Relaxed surfaces of CuAgSb2NaLi3 (Pmm2)

Miller indices refer to the conventional cell with roughly a = 4.6 Å, b = 4.6 Å, c = 6.6 Å. A slab's termination, or an adsorbate's site, needn't be the most stable one. Unless it was free, the lattice is the bulk crystal's, which may come from another functional.

A (101) slab (3 Ag, 3 Cu, 9 Li, 3 Na and 6 Sb atoms), relaxed in r2SCAN+rVV10 with the first 10 atoms held:
24
Lattice="4.6033 0 0 0 8.0678 0 0 0 26.1277" pbc="T T F"
Li 0 5.353 11.131
Na 2.302 1.422 11.203
Ag 2.302 6.717 12.088
Cu 0 2.828 12.19
Sb 2.302 4.032 13.034
Sb 0 0.156 13.145
Li 0 5.407 13.999
Li 2.302 1.446 14.05
Li 0 2.692 14.925
Na 2.302 6.828 14.996
Na 2.302 4.165 7.194
Ag 2.302 1.378 8.501
Cu 0 5.453 8.729
Sb 0 2.877 9.112
Sb 2.302 6.686 9.064
Li 0 0.051 9.328
Li 2.302 4.13 10.184
Cu 0 0.284 15.737
Ag 2.302 3.925 15.959
Sb 0 5.55 16.825
Sb 2.302 1.267 16.967
Li 0 2.87 17.605
Li 0 7.985 18.138
Li 2.302 5.502 18.159

A (101) slab (6 Ag, 6 Cu, 18 Li, 6 Na and 12 Sb atoms), relaxed in r2SCAN+rVV10 with the first 20 atoms held:
48
Lattice="8.0678 0 0 0 9.2066 0 0 0 26.1996" pbc="T T F"
Li 5.353 0 11.203
Li 5.353 4.603 11.203
Na 1.422 2.302 11.275
Na 1.422 6.905 11.275
Ag 6.717 2.302 12.16
Ag 6.717 6.905 12.16
Cu 2.828 0 12.262
Cu 2.828 4.603 12.262
Sb 4.032 2.302 13.106
Sb 4.032 6.905 13.106
Sb 0.156 0 13.217
Sb 0.156 4.603 13.217
Li 5.407 0 14.071
Li 1.446 2.302 14.122
Li 5.407 4.603 14.071
Li 1.446 6.905 14.122
Li 2.692 0 14.996
Li 2.692 4.603 14.996
Na 6.828 2.302 15.068
Na 6.828 6.905 15.068
Na 4.14 2.33 7.187
Na 4.14 6.876 7.187
Li 8.058 0 7.729
Ag 1.372 2.33 8.537
Ag 1.372 6.876 8.537
Cu 5.442 0 8.735
Cu 5.461 4.603 8.772
Sb 2.825 0 9.015
Sb 6.703 2.274 9.033
Sb 6.703 6.933 9.033
Sb 2.882 4.603 9.161
Li 0.031 4.603 9.79
Li 4.127 2.286 10.238
Li 4.127 6.92 10.238
Li 7.997 0 10.4
Cu 0.207 4.603 15.812
Ag 4.032 2.349 16.296
Ag 4.032 6.858 16.296
Cu 0.096 0 16.607
Sb 5.47 0 16.846
Sb 1.314 2.371 16.987
Sb 5.678 4.603 16.953
Sb 1.314 6.836 16.987
Li 2.789 0 17.8
Li 3.025 4.603 17.783
Li 6.64 2.118 17.949
Li 6.64 7.088 17.949
Li 0.108 4.603 18.242

A (011) slab (3 Ag, 3 Cu, 9 Li, 3 Na and 6 Sb atoms), relaxed in r2SCAN+rVV10 with the first 8 atoms held:
24
Lattice="4.6337 0 0 0 8.0504 0 0 0 25.254" pbc="T T F"
Li 2.317 3.917 11.237
Li 0 8.015 11.186
Sb 0 2.659 12.114
Sb 2.317 6.526 12.224
Ag 2.317 1.301 13.06
Cu 0 5.181 13.162
Li 2.317 3.984 13.996
Na 0 7.907 14.067
Li 2.317 1.294 7.108
Li 0 5.283 7.21
Sb 0 0.066 8.312
Cu 0 2.637 8.315
Sb 2.317 3.861 8.287
Ag 2.317 6.639 8.379
Li 2.317 1.35 9.842
Na 0 5.292 10.102
Li 0 2.608 15.048
Li 2.317 6.515 14.989
Sb 0 5.283 16.228
Sb 2.317 1.041 16.444
Ag 2.317 3.812 16.674
Cu 0 7.844 16.733
Li 2.317 6.501 17.68
Na 0 2.489 18.224

A (100) slab (3 Ag, 3 Cu, 9 Li, 3 Na and 6 Sb atoms), relaxed in r2SCAN+rVV10 with the first 8 atoms held:
24
Lattice="4.6033 0 0 0 6.6044 0 0 0 26.4042" pbc="T T F"
Cu 0 0.102 12.044
Sb 2.302 1.572 12.044
Li 0 3.252 12.044
Na 2.302 4.988 12.044
Li 2.302 0.039 14.361
Li 0 1.561 14.361
Ag 2.302 3.227 14.361
Sb 0 5.067 14.361
Na 2.302 5.013 7.025
Sb 2.302 1.558 7.266
Li 0 2.963 7.657
Cu 0 0.361 7.881
Li 2.302 0.041 9.586
Ag 2.302 3.235 9.632
Sb 0 5.028 9.68
Li 0 1.635 9.998
Cu 0 0.083 16.488
Sb 2.302 1.523 16.731
Li 0 3.269 16.663
Na 2.302 5.083 16.743
Li 0 1.334 18.745
Ag 2.302 3.31 18.83
Sb 0 4.973 18.992
Li 2.302 5.697 20.168

A (010) slab (3 Ag, 3 Cu, 9 Li, 3 Na and 6 Sb atoms), relaxed in r2SCAN+rVV10 with the first 8 atoms held:
24
Lattice="4.6337 0 0 0 6.6044 0 0 0 26.3283" pbc="T T F"
Sb 2.317 1.538 12.013
Li 0 3.353 12.013
Li 2.317 5.044 12.013
Cu 0 6.503 12.013
Na 0 1.616 14.315
Ag 2.317 3.378 14.315
Sb 0 5.032 14.315
Li 2.317 6.566 14.315
Li 0 1.944 6.019
Sb 2.317 1.279 7.233
Li 2.317 4.845 7.559
Cu 0 6.584 7.691
Na 0 1.784 9.587
Sb 0 4.983 9.704
Li 2.317 6.585 9.693
Ag 2.317 3.404 9.893
Li 2.317 5.14 16.445
Sb 2.317 1.479 16.685
Li 0 3.336 16.674
Cu 0 6.514 16.673
Ag 2.317 3.552 18.513
Sb 0 5.013 18.945
Li 2.317 6.298 18.859
Na 0 1.705 19.252

A (112) slab (5 Ag, 5 Cu, 15 Li, 5 Na and 10 Sb atoms), relaxed in r2SCAN+rVV10 with the first 8 atoms held:
40
Lattice="6.5316 0 0 0.0429 9.2886 0 0 0 24.2513" pbc="T T F"
Na 4.866 0.102 12.142
Li 6.51 2.427 12.145
Sb 1.622 4.666 12.062
Li 4.888 4.657 12.054
Ag 3.266 6.99 12.064
Li 6.532 7.008 12.082
Sb 1.601 0.158 12.197
Cu 3.244 2.472 12.189
Na 4.824 4.861 7.036
Sb 1.811 0.026 7.259
Li 0.339 7.185 7.398
Li 0.263 2.331 7.452
Sb 1.56 4.821 7.54
Li 4.659 0.036 7.718
Ag 3.103 2.45 7.664
Cu 2.958 7.068 7.988
Li 3.333 4.695 9.697
Sb 4.972 6.936 9.673
Ag 0.172 9.211 9.661
Sb 4.928 2.383 9.804
Cu 6.406 4.632 9.8
Li 3.094 9.146 9.836
Na 1.608 2.396 9.933
Li 1.434 6.675 9.909
Li 1.572 2.459 14.205
Na 1.523 7.072 14.308
Sb 4.917 2.357 14.411
Li 3.105 0.138 14.491
Cu 0.088 0.249 14.516
Ag 6.481 4.699 14.532
Li 3.314 4.759 14.556
Sb 4.921 7.163 14.59
Ag 2.999 2.468 16.424
Cu 3.005 7.163 16.411
Li 4.801 0.109 16.529
Li 0.277 2.478 16.653
Sb 1.592 0.105 16.798
Li 0.277 7.144 16.847
Sb 1.69 4.877 16.927
Na 4.828 4.862 17.301

A (010) slab (6 Ag, 6 Cu, 18 Li, 6 Na and 12 Sb atoms), relaxed in r2SCAN+rVV10 with the first 24 atoms held:
48
Lattice="4.6337 0 0 0 13.2088 0 0 0 28.6299" pbc="T T F"
Na 0 1.616 12.013
Ag 2.317 3.378 12.013
Sb 0 5.032 12.013
Li 2.317 6.566 12.013
Na 0 8.221 12.013
Ag 2.317 9.982 12.013
Sb 0 11.637 12.013
Li 2.317 13.17 12.013
Sb 2.317 1.538 14.315
Li 0 3.353 14.315
Li 2.317 5.044 14.315
Cu 0 6.503 14.315
Sb 2.317 8.142 14.315
Li 0 9.957 14.315
Li 2.317 11.648 14.315
Cu 0 13.107 14.315
Na 0 1.616 16.617
Ag 2.317 3.378 16.617
Sb 0 5.032 16.617
Li 2.317 6.566 16.617
Na 0 8.221 16.617
Ag 2.317 9.982 16.617
Sb 0 11.637 16.617
Li 2.317 13.17 16.617
Na 0 8.327 7.229
Li 2.317 13.194 7.245
Sb 0 11.645 7.455
Ag 2.317 10.214 7.968
Cu 0 0.495 9.065
Sb 2.317 7.823 9.434
Li 0 3.205 9.542
Sb 2.317 1.756 9.577
Li 0 10.006 9.698
Li 2.317 12.098 9.71
Li 2.317 4.97 9.823
Cu 0 6.616 9.903
Cu 0 0.012 18.727
Li 2.317 11.574 18.807
Li 0 3.402 18.932
Li 2.317 5.493 18.92
Sb 2.317 8.361 19.053
Li 0 9.809 19.088
Sb 2.317 1.219 19.196
Cu 0 7.1 19.565
Ag 2.317 3.609 20.662
Sb 0 5.04 21.175
Na 0 1.723 21.401
Li 2.317 6.59 21.385

A (110) slab (8 Ag, 8 Cu, 24 Li, 8 Na and 16 Sb atoms), relaxed in r2SCAN+rVV10 with the first 24 atoms held:
64
Lattice="6.5316 0 0 0 13.2088 0 0 0 27.8829" pbc="T T F"
Sb 1.579 1.572 12.309
Li 4.845 1.561 12.309
Na 1.579 4.988 12.309
Sb 4.845 5.067 12.309
Sb 1.579 8.177 12.309
Li 4.845 8.165 12.309
Na 1.579 11.592 12.309
Sb 4.845 11.671 12.309
Li 6.467 0.039 13.941
Cu 3.201 0.102 13.941
Ag 6.467 3.227 13.941
Li 3.201 3.252 13.941
Li 6.467 6.643 13.941
Cu 3.201 6.706 13.941
Ag 6.467 9.831 13.941
Li 3.201 9.856 13.941
Li 1.558 1.561 15.574
Sb 4.824 1.572 15.574
Na 4.824 4.988 15.574
Sb 1.558 5.067 15.574
Li 1.558 8.165 15.574
Sb 4.824 8.177 15.574
Na 4.824 11.592 15.574
Sb 1.558 11.671 15.574
Li 0.319 0.294 7.375
Li 2.883 2.929 7.701
Ag 0.245 3.061 7.898
Cu 2.87 0.237 8.112
Na 4.848 5.443 8.197
Na 4.738 11.069 8.199
Sb 4.868 1.48 8.946
Li 1.406 8.194 8.923
Sb 1.452 11.556 8.933
Sb 1.564 5.138 8.951
Sb 4.997 8.227 9.119
Li 1.325 1.418 9.66
Cu 6.133 12.83 10.384
Ag 3.283 3.361 10.558
Li 6.295 3.558 10.562
Li 3.315 6.65 10.554
Ag 3.25 9.819 10.63
Li 3.297 13.025 10.604
Cu 6.38 6.674 10.72
Li 6.383 9.923 10.68
Cu 0.023 0.069 17.163
Li 0.02 3.318 17.202
Li 3.088 0.046 17.329
Ag 3.153 3.215 17.253
Li 3.106 6.421 17.279
Ag 3.119 9.965 17.325
Li 0.107 10.162 17.321
Cu 0.269 6.225 17.499
Li 5.077 8.022 18.223
Sb 1.406 1.623 18.764
Sb 4.951 4.951 18.95
Sb 1.535 8.085 18.937
Sb 4.839 11.742 18.932
Li 4.997 1.59 18.96
Na 1.665 4.464 19.684
Na 1.555 12.047 19.686
Cu 3.533 6.841 19.771
Ag 6.158 9.666 19.985
Li 3.52 9.533 20.182
Li 6.084 6.899 20.508
